Relaxed structures: F-43m CdTe(111)B on P21 Te2O5(100)

4 cells of CdTe(111)B on 2 of Te2O5(100), with [01-1] along [011]; the film is strained by +1.4% and −1.1% in the plane and +0.0% along its normal. The learned potential PET-MAD placed the film on the substrate, for up to three pairs of terminations. DFT then relaxed up to 6 Å on each side of the interface, with the rest of the substrate held and the rest of the film rigid, and the same atoms of each slab alone.

The interface (24 Cd, 80 O and 56 Te atoms), relaxed in r2SCAN+rVV10:
160
Lattice="4.6808 7.9026 0 -4.6808 7.9026 0 0 0 56" pbc="T T F"
O -2.977 5.208 6.998
O 1.704 5.208 6.998
O 0.927 2.917 8.189
O 0.928 10.819 8.189
Te 1.797 4.562 8.657
Te 1.797 12.464 8.657
Te 0.091 1.403 9.211
O -1.852 6.149 9.214
O 2.829 6.149 9.214
Te 0.091 9.305 9.211
O -2.901 8.504 9.378
O 1.78 8.504 9.378
O -1.591 3.527 9.68
O -1.59 11.43 9.68
O 0.649 5.089 10.118
O 0.65 12.991 10.118
O 0.486 2.457 10.792
Te -2.256 7.148 10.796
Te 2.425 7.148 10.796
O -0.583 8.008 10.752
O 4.097 8.008 10.752
O 0.486 10.359 10.792
Te -0.515 3.996 11.31
Te -0.515 11.899 11.31
O -1.377 5.565 11.822
O -1.377 13.467 11.822
O -1.627 2.798 12.351
O -1.627 10.7 12.351
O 0.733 4.26 12.744
O 0.733 12.162 12.744
O -3.696 9.383 13.384
O 0.985 9.383 13.384
Te -2.845 10.977 13.823
Te 1.836 10.977 13.823
O -1.902 4.661 14.325
O -1.902 12.563 14.325
Te 0.009 7.883 14.408
Te 0.009 15.786 14.408
O -3.029 6.994 14.494
O 1.652 6.994 14.494
O -1.616 9.974 14.965
O 3.064 9.974 14.965
O 0.724 3.552 15.354
O 0.724 11.454 15.354
O -0.688 6.532 15.825
O -0.688 14.434 15.825
Te -2.331 5.642 15.91
Te 2.349 5.642 15.91
O 0.438 0.963 15.994
O 0.438 8.865 15.994
Te -0.505 2.549 16.495
Te -0.505 10.452 16.495
O -1.356 4.142 16.934
O -1.356 12.045 16.934
O -1.63 9.309 17.561
O 3.051 9.309 17.561
O 0.71 2.811 17.941
O 0.71 10.713 17.941
O -3.696 7.978 18.568
O 0.985 7.978 18.568
Te -2.845 9.571 19.007
Te 1.836 9.571 19.007
O -1.902 3.255 19.508
O -1.902 11.157 19.508
Te 0.009 6.478 19.592
Te 0.009 14.38 19.592
O -3.029 5.588 19.677
O 1.652 5.588 19.677
O -1.616 8.568 20.148
O 3.064 8.568 20.148
O 0.724 2.146 20.537
O 0.724 10.049 20.537
O -0.688 5.126 21.008
O -0.688 13.029 21.008
Te -2.331 4.237 21.093
Te 2.349 4.237 21.093
O -4.242 7.459 21.177
O 0.438 7.459 21.177
Te -0.505 1.143 21.679
Te -0.505 9.046 21.679
O -1.356 2.736 22.117
O -1.356 10.639 22.117
O -1.585 7.894 22.811
O 3.117 7.921 22.843
O 0.771 1.459 23.053
O 0.729 9.316 23.116
O 1.062 6.599 23.796
O -3.705 6.663 23.82
Te 1.837 8.215 24.245
Te -2.842 8.271 24.204
O 1.313 4.029 24.65
O 2.72 9.841 24.72
O -1.888 9.851 24.698
O 1.298 12 24.65
Te -0.161 5.184 24.77
Te -0.162 13.178 24.759
O -1.744 7.266 25.497
O 3.046 7.296 25.543
O -4.028 8.854 25.633
O 0.653 8.739 25.761
O -1.022 3.948 26.195
Te -2.648 10.774 26.219
Te 2.077 10.86 26.219
O -1.102 11.905 26.218
O 0.395 6.056 26.34
O 0.405 13.917 26.443
Te -0.561 7.794 26.959
Te 4.154 7.954 27.033
O -1.524 9.476 27.287
O 2.979 9.443 27.358
Cd -0.358 12.627 28.143
O 2.974 6.572 28.328
O 0.788 7.89 29.568
Te -0.195 3.612 29.796
Te -2.846 7.249 29.916
Te 2.455 7.221 30.081
Te -0.145 11.412 30.516
Cd -0.719 8.676 30.936
Cd -0.024 1.153 31.023
Cd 1.97 4.577 31.191
Cd -2.296 4.82 31.198
Te -0.245 0.777 33.836
Te -0.238 8.655 33.781
Te -2.559 4.727 33.977
Te 2.096 4.728 33.975
Cd -0.234 6.009 34.827
Cd -2.575 9.961 34.827
Cd 2.106 9.961 34.827
Cd -0.234 13.912 34.827
Te -0.234 6.037 37.655
Te -2.575 9.988 37.655
Te 2.106 9.988 37.655
Te -0.234 13.939 37.655
Cd -0.234 3.375 38.594
Cd -2.575 7.326 38.594
Cd 2.106 7.326 38.594
Cd -0.234 11.278 38.594
Te -0.234 3.403 41.422
Te -2.575 7.354 41.422
Te 2.106 7.354 41.422
Te -0.234 11.305 41.422
Cd -0.234 0.741 42.361
Cd -2.575 4.692 42.361
Cd 2.106 4.692 42.361
Cd -0.234 8.643 42.361
Te -0.234 0.768 45.189
Te -2.575 4.72 45.189
Te 2.106 4.72 45.189
Te -0.234 8.671 45.189
Cd -0.232 6.007 46.105
Cd -0.233 13.898 46.149
Cd -2.559 9.965 46.158
Cd 2.093 9.966 46.161
Te -0.225 5.96 48.95
Cd -0.235 3.085 48.999
Cd -2.757 7.343 48.997
Cd 2.305 7.353 48.999
Te -2.337 10.057 48.986
Te 1.865 10.061 48.991
Te -0.231 13.541 48.968

The strained slab of F-43m CdTe(111)B alone (24 Cd and 24 Te atoms), relaxed in r2SCAN+rVV10:
48
Lattice="4.6808 7.9026 0 -4.6808 7.9026 0 0 0 33.6" pbc="T T F"
Cd -0.227 13.994 6.837
Te -0.24 3.495 7.627
Te -2.661 7.398 7.847
Te 2.191 7.392 7.831
Te -0.239 11.422 7.885
Cd -0.229 8.677 8.68
Cd -0.241 1.032 8.898
Cd -2.413 4.69 8.891
Cd 1.937 4.69 8.887
Te -0.242 8.681 11.528
Te -0.243 0.788 11.692
Te -2.582 4.735 11.693
Te 2.095 4.735 11.69
Cd -0.244 6.021 12.575
Cd -2.584 9.973 12.575
Cd 2.097 9.973 12.575
Cd -0.243 13.924 12.575
Te -0.243 6.049 15.403
Te -2.584 10 15.403
Te 2.097 10 15.403
Te -0.243 13.952 15.403
Cd -0.243 3.387 16.343
Cd -2.584 7.338 16.343
Cd 2.097 7.338 16.343
Cd -0.243 11.29 16.343
Te -0.243 3.415 19.17
Te -2.584 7.366 19.17
Te 2.097 7.366 19.17
Te -0.243 11.317 19.17
Cd -0.243 0.753 20.11
Cd -2.584 4.704 20.11
Cd 2.097 4.704 20.11
Cd -0.244 8.655 20.11
Te -0.243 0.78 22.937
Te -2.584 4.732 22.937
Te 2.097 4.732 22.937
Te -0.243 8.683 22.937
Cd -0.242 6.019 23.853
Cd -2.568 9.978 23.907
Cd 2.084 9.978 23.909
Cd -0.242 13.91 23.898
Cd -0.244 3.097 26.747
Te -0.234 5.972 26.698
Cd -2.766 7.355 26.745
Cd 2.296 7.365 26.747
Te -2.346 10.069 26.735
Te 1.855 10.073 26.739
Te -0.24 13.553 26.717

The interface (24 Cd, 80 O and 56 Te atoms), relaxed in r2SCAN+rVV10:
160
Lattice="4.6808 7.9026 0 -4.6808 7.9026 0 0 0 56" pbc="T T F"
O -2.385 4.751 7.066
O 2.295 4.751 7.066
O 0.811 2.86 8.329
O 0.811 10.763 8.329
Te 1.845 4.409 8.757
Te 1.845 12.311 8.757
O -1.935 6.081 9.299
O 2.746 6.081 9.299
Te -0.061 1.364 9.363
Te -0.061 9.267 9.363
O -3.087 8.374 9.467
O 1.593 8.374 9.467
O -1.648 3.404 9.893
O -1.648 11.307 9.893
O 0.617 5 10.173
O 0.617 12.902 10.173
O 0.459 2.379 10.94
Te -2.396 7.048 10.889
Te 2.284 7.048 10.889
O -0.77 7.997 10.892
O 3.911 7.997 10.892
O 0.459 10.282 10.94
Te -0.511 3.946 11.449
Te -0.511 11.849 11.449
O -1.383 5.524 11.91
O -1.383 13.427 11.91
O -1.602 2.778 12.536
O -1.602 10.681 12.536
O 0.756 4.254 12.857
O 0.756 12.156 12.857
O -3.696 9.383 13.535
O 0.985 9.383 13.535
Te -2.845 10.977 13.974
Te 1.836 10.977 13.974
O -1.902 4.661 14.476
O -1.902 12.563 14.476
O -3.029 6.994 14.645
O 1.652 6.994 14.645
Te 0.009 7.883 14.559
Te 0.009 15.786 14.559
O -1.616 9.974 15.116
O 3.064 9.974 15.116
O 0.724 3.552 15.505
O 0.724 11.454 15.505
O -0.688 6.532 15.976
O -0.688 14.434 15.976
O 0.438 0.963 16.145
Te -2.331 5.642 16.061
Te 2.349 5.642 16.061
O 0.438 8.865 16.145
Te -0.505 2.549 16.646
Te -0.505 10.452 16.646
O -1.356 4.142 17.085
O -1.356 12.045 17.085
O -1.63 9.309 17.711
O 3.051 9.309 17.711
O 0.71 2.811 18.092
O 0.71 10.713 18.092
O -3.696 7.978 18.719
O 0.985 7.978 18.719
Te -2.845 9.571 19.157
Te 1.836 9.571 19.157
O -1.902 3.255 19.659
Te 0.009 6.478 19.743
O -1.902 11.157 19.659
Te 0.009 14.38 19.743
O -3.029 5.588 19.828
O 1.652 5.588 19.828
O -1.616 8.568 20.299
O 3.064 8.568 20.299
O 0.724 2.146 20.688
O 0.724 10.049 20.688
Te -2.331 4.237 21.244
Te 2.349 4.237 21.244
O -0.688 5.126 21.159
O -0.688 13.029 21.159
O -4.242 7.459 21.328
O 0.438 7.459 21.328
Te -0.505 1.143 21.829
Te -0.505 9.046 21.829
O -1.356 2.736 22.268
O -1.356 10.639 22.268
O 3.066 7.894 22.903
O -1.591 7.905 22.957
O 0.71 1.39 23.288
O 0.733 9.333 23.261
O -3.674 6.549 23.916
O 1.016 6.582 23.88
Te 1.842 8.195 24.328
Te -2.86 8.154 24.386
O 1.263 11.859 24.83
O 1.253 3.964 24.933
Te -0.109 5.249 24.936
O -1.935 9.758 24.906
O 2.78 9.802 24.867
Te -0.185 13.039 24.891
O 3.019 7.243 25.521
O -1.686 7.21 25.634
O -4.006 8.64 25.928
O 0.687 8.696 25.855
O -1.051 11.909 26.338
Te 2.094 10.736 26.396
Te -2.514 10.751 26.444
O -1.312 4.251 26.471
O 0.528 6.082 26.518
O 0.412 13.92 26.504
Te 4.053 7.819 27.132
Te -0.418 7.827 27.2
O 3.492 9.664 27.41
O -1.225 9.561 27.509
Cd -2.469 5.804 27.692
O 1.212 8.245 28.384
O -3.486 7.783 28.45
Te -1.473 12.493 29.646
Te -1.563 4.487 30.049
Te -3.684 8.396 30.297
Te 1.005 8.498 30.307
Cd 0.995 3.38 30.782
Cd 0.656 11.312 30.954
Cd 3.312 6.941 31.055
Cd -1.309 7.033 31.108
Te 0.888 3.114 33.683
Te 0.877 11.019 33.781
Te -1.436 7.074 33.9
Te 3.236 7.068 33.859
Cd 0.893 5.783 34.741
Cd -1.447 9.734 34.741
Cd 3.234 9.735 34.741
Cd 0.893 13.686 34.741
Te 0.893 5.755 37.569
Te -1.447 9.707 37.569
Te 3.234 9.707 37.569
Te 0.893 13.658 37.569
Cd -1.447 4.466 38.508
Cd -3.788 8.417 38.508
Cd 0.893 8.417 38.508
Cd -1.447 12.369 38.508
Te -1.447 4.438 41.336
Te -3.787 8.39 41.336
Te 0.893 8.39 41.336
Te -1.447 12.341 41.336
Cd 0.893 3.149 42.275
Cd -1.447 7.1 42.275
Cd 3.234 7.1 42.275
Cd 0.893 11.052 42.275
Te 0.893 3.121 45.103
Te -1.447 7.073 45.103
Te 3.234 7.073 45.103
Te 0.893 11.024 45.103
Cd -1.445 9.737 46.019
Cd 0.881 5.778 46.075
Cd 3.235 9.748 46.063
Cd 0.909 13.681 46.072
Te 0.652 5.683 48.905
Cd -3.97 8.4 48.911
Cd 1.092 8.391 48.913
Te -1.438 9.784 48.864
Te 3.237 10.106 48.882
Cd -1.447 12.659 48.913
Te 1.131 13.589 48.9

The interface (24 Cd, 80 O and 56 Te atoms), relaxed in r2SCAN+rVV10:
160
Lattice="4.6808 7.9026 0 -4.6808 7.9026 0 0 0 57.6" pbc="T T F"
O -2.385 4.751 6.841
O 2.295 4.751 6.841
O 0.811 2.86 8.104
O 0.811 10.763 8.104
Te 1.845 4.409 8.532
Te 1.845 12.311 8.532
Te -0.061 1.364 9.138
O -1.935 6.081 9.074
O 2.746 6.081 9.074
Te -0.061 9.267 9.138
O -3.087 8.374 9.243
O 1.593 8.374 9.243
O -1.648 3.404 9.668
O -1.648 11.307 9.668
O 0.617 5 9.949
O 0.617 12.902 9.949
O 0.459 2.379 10.715
Te -2.396 7.048 10.664
Te 2.284 7.048 10.664
O -0.77 7.997 10.667
O 3.911 7.997 10.667
O 0.459 10.282 10.715
Te -0.511 3.946 11.224
Te -0.511 11.849 11.224
O -1.383 5.524 11.686
O -1.383 13.427 11.686
O -1.602 2.778 12.312
O -1.602 10.681 12.312
O 0.756 4.254 12.633
O 0.756 12.156 12.633
O -3.696 9.383 13.31
O 0.985 9.383 13.31
Te -2.845 10.977 13.749
Te 1.836 10.977 13.749
O -1.902 4.661 14.251
Te 0.009 7.883 14.335
O -1.902 12.563 14.251
Te 0.009 15.786 14.335
O -3.029 6.994 14.42
O 1.652 6.994 14.42
O -1.616 9.974 14.891
O 3.064 9.974 14.891
O 0.724 3.552 15.28
O 0.724 11.454 15.28
Te -2.331 5.642 15.836
Te 2.349 5.642 15.836
O -0.688 6.532 15.751
O -0.688 14.434 15.751
O 0.438 0.963 15.92
O 0.438 8.865 15.92
Te -0.505 2.549 16.421
Te -0.505 10.452 16.421
O -1.356 4.142 16.86
O -1.356 12.045 16.86
O -1.63 9.309 17.487
O 3.051 9.309 17.487
O 0.71 2.811 17.867
O 0.71 10.713 17.867
O -3.696 7.978 18.494
O 0.985 7.978 18.494
Te -2.845 9.571 18.933
Te 1.836 9.571 18.933
O -1.902 3.255 19.434
O -1.902 11.157 19.434
Te 0.009 6.478 19.518
Te 0.009 14.38 19.518
O -3.029 5.588 19.603
O 1.652 5.588 19.603
O -1.616 8.568 20.074
O 3.064 8.568 20.074
O 0.724 2.146 20.463
O 0.724 10.049 20.463
O -0.688 5.126 20.934
O -0.688 13.029 20.934
Te -2.331 4.237 21.02
Te 2.349 4.237 21.02
O -4.242 7.459 21.103
O 0.438 7.459 21.103
Te -0.505 1.143 21.605
Te -0.505 9.046 21.605
O -1.356 2.736 22.044
O -1.356 10.639 22.044
O 3.05 7.859 22.633
O -1.624 7.914 22.709
O 0.701 1.428 23.049
O 0.723 9.304 23.076
O -3.619 6.548 23.576
O 0.812 6.64 23.712
Te 1.871 8.118 24.11
Te -2.903 8.16 24.124
O 1.713 11.99 24.548
Te 0.081 12.891 24.511
O -1.935 9.718 24.631
O 1.601 4.27 24.694
Te -0.103 5.113 24.711
O 2.842 9.649 24.654
O 2.996 7.021 25.193
O -1.708 7.178 25.422
O -4.09 8.579 25.602
O 0.784 8.639 25.761
O -0.692 11.569 25.896
O -0.62 3.643 25.996
Te -2.405 10.871 26.089
O 0.523 13.796 26.119
Te 2.368 10.716 26.199
O 0.285 6.018 26.415
Te 4.212 7.449 26.821
Te -0.497 7.754 26.817
O -1.336 9.369 27.316
O 3.304 9.357 27.34
O -3.422 7.595 27.933
O 0.054 7.583 28.576
Te -1.973 4.601 28.998
Te -1.738 12.576 28.975
Cd -1.139 2.056 29.558
Cd -1.493 9.872 29.657
Cd 0.461 5.693 29.815
Te -3.703 8.131 29.793
Cd 0.49 13.193 30.521
Te -1.416 9.714 32.608
Te 3.208 9.653 32.556
Te 0.75 5.752 32.664
Te 0.764 13.588 33.203
Cd 0.851 3.058 33.635
Cd -1.502 7.099 33.676
Cd 3.024 7.085 33.685
Cd 0.933 10.82 33.719
Te 0.801 3.011 36.505
Te -1.539 6.962 36.505
Te 3.142 6.962 36.505
Te 0.801 10.914 36.505
Cd -1.539 4.3 37.444
Cd -3.88 8.252 37.444
Cd 0.801 8.252 37.444
Cd -1.539 12.203 37.444
Te -1.539 4.328 40.272
Te -3.88 8.279 40.272
Te 0.801 8.279 40.272
Te -1.539 12.231 40.272
Cd 0.801 5.618 41.212
Cd -1.539 9.569 41.212
Cd 3.142 9.569 41.212
Cd 0.801 13.52 41.212
Te 0.801 5.645 44.039
Te -1.539 9.597 44.039
Te 3.142 9.597 44.039
Te 0.801 13.548 44.039
Cd 0.801 2.983 44.979
Cd -1.539 6.935 44.979
Cd 3.142 6.935 44.979
Cd 0.801 10.886 44.979
Te 0.804 2.951 47.749
Te -1.496 6.888 47.748
Te 3.11 6.902 47.749
Cd -3.868 8.154 47.946
Te 0.806 10.866 48.385
Cd -1.751 12.267 49.04
Cd -1.319 4.354 49.053
Cd 0.802 8.001 49.068
Te 0.802 5.576 50.745

The strained slab of F-43m CdTe(111)B alone (24 Cd and 24 Te atoms), relaxed in r2SCAN+rVV10:
48
Lattice="4.6808 7.9026 0 -4.6808 7.9026 0 0 0 35.84" pbc="T T F"
Te -3.864 8.297 6.93
Te -1.581 4.483 6.951
Te -1.466 12.388 6.951
Cd 0.818 13.629 8.135
Cd -0.981 2.081 8.164
Cd 0.817 5.147 8.156
Cd -2.068 9.986 8.163
Te 0.808 5.728 10.916
Te -1.522 9.651 10.908
Te 3.134 9.651 10.905
Te 0.807 13.61 10.951
Cd 0.805 3.049 11.861
Cd -1.552 6.989 11.851
Cd 3.166 6.99 11.851
Cd 0.805 10.966 11.852
Te 0.801 3.005 14.677
Te -1.54 6.956 14.677
Te 3.141 6.956 14.677
Te 0.801 10.907 14.677
Cd -1.54 4.294 15.616
Cd -3.88 8.245 15.616
Cd 0.801 8.245 15.616
Cd -1.54 12.197 15.616
Te -1.54 4.322 18.444
Te -3.88 8.273 18.444
Te 0.801 8.273 18.444
Te -1.54 12.224 18.444
Cd 0.801 5.611 19.383
Cd -1.54 9.562 19.383
Cd 3.141 9.562 19.383
Cd 0.801 13.514 19.383
Te 0.801 5.639 22.211
Te -1.54 9.59 22.211
Te 3.141 9.59 22.211
Te 0.801 13.541 22.211
Cd 0.801 2.977 23.15
Cd -1.54 6.928 23.15
Cd 3.141 6.928 23.15
Cd 0.801 10.88 23.15
Te 0.804 2.945 25.92
Te -1.497 6.881 25.92
Te 3.109 6.895 25.92
Cd -3.868 8.147 26.118
Te 0.805 10.859 26.557
Cd -1.32 4.347 27.225
Cd 0.802 7.995 27.24
Cd -1.751 12.261 27.212
Te 0.802 5.57 28.917
